Relaxed crystal structures

Sb4Te3S3 (Cm), relaxed in r2SCAN+rVV10:
{"group": "Cm", "cell": {"a": 20.029, "b": 4.092, "c": 7.103, "beta": 97.39}, "sites": [["Sb", "2a", 0, 0, 0], ["Sb", "2a", 0.1724, 0, 0.386], ["Sb", "2a", 0.4939, 0, 0.502], ["Sb", "2a", 0.666, 0, 0.9065], ["Te", "2a", 0.4086, 0, 0.8057], ["Te", "2a", 0.7586, 0, 0.5886], ["Te", "2a", 0.9072, 0, 0.3004], ["S", "2a", 0.0839, 0, 0.7123], ["S", "2a", 0.2365, 0, 0.0949], ["S", "2a", 0.5835, 0, 0.1886]]}

As4Te3Se3 (Cm), relaxed in r2SCAN+rVV10:
{"group": "Cm", "cell": {"a": 19.707, "b": 3.912, "c": 6.79, "beta": 97.06}, "sites": [["As", "2a", 0, 0, 0], ["As", "2a", 0.1754, 0, 0.3875], ["As", "2a", 0.4866, 0, 0.5012], ["As", "2a", 0.6614, 0, 0.9048], ["Te", "2a", 0.4116, 0, 0.8125], ["Te", "2a", 0.7525, 0, 0.5939], ["Te", "2a", 0.9082, 0, 0.3004], ["Se", "2a", 0.0813, 0, 0.7085], ["Se", "2a", 0.2394, 0, 0.0913], ["Se", "2a", 0.5817, 0, 0.1956]]}

Bi4Te3Se3 (Cm), relaxed in r2SCAN+rVV10:
{"group": "Cm", "cell": {"a": 20.551, "b": 4.264, "c": 7.378, "beta": 96.96}, "sites": [["Bi", "2a", 0, 0, 0], ["Bi", "2a", 0.1828, 0, 0.3899], ["Bi", "2a", 0.4979, 0, 0.4996], ["Bi", "2a", 0.682, 0, 0.8994], ["Te", "2a", 0.4124, 0, 0.8072], ["Te", "2a", 0.7687, 0, 0.5902], ["Te", "2a", 0.9116, 0, 0.3011], ["Se", "2a", 0.0919, 0, 0.6974], ["Se", "2a", 0.2567, 0, 0.0869], ["Se", "2a", 0.5904, 0, 0.1981]]}

As4Te3S3 (Cm), relaxed in r2SCAN+rVV10:
{"group": "Cm", "cell": {"a": 19.776, "b": 3.837, "c": 6.835, "beta": 98.72}, "sites": [["As", "2a", 0, 0, 0], ["As", "2a", 0.1705, 0, 0.4128], ["As", "2a", 0.4741, 0, 0.5032], ["As", "2a", 0.6477, 0, 0.9506], ["Te", "2a", 0.4079, 0, 0.8154], ["Te", "2a", 0.7466, 0, 0.6168], ["Te", "2a", 0.8984, 0, 0.3005], ["S", "2a", 0.0732, 0, 0.7543], ["S", "2a", 0.2221, 0, 0.1325], ["S", "2a", 0.5761, 0, 0.1937]]}
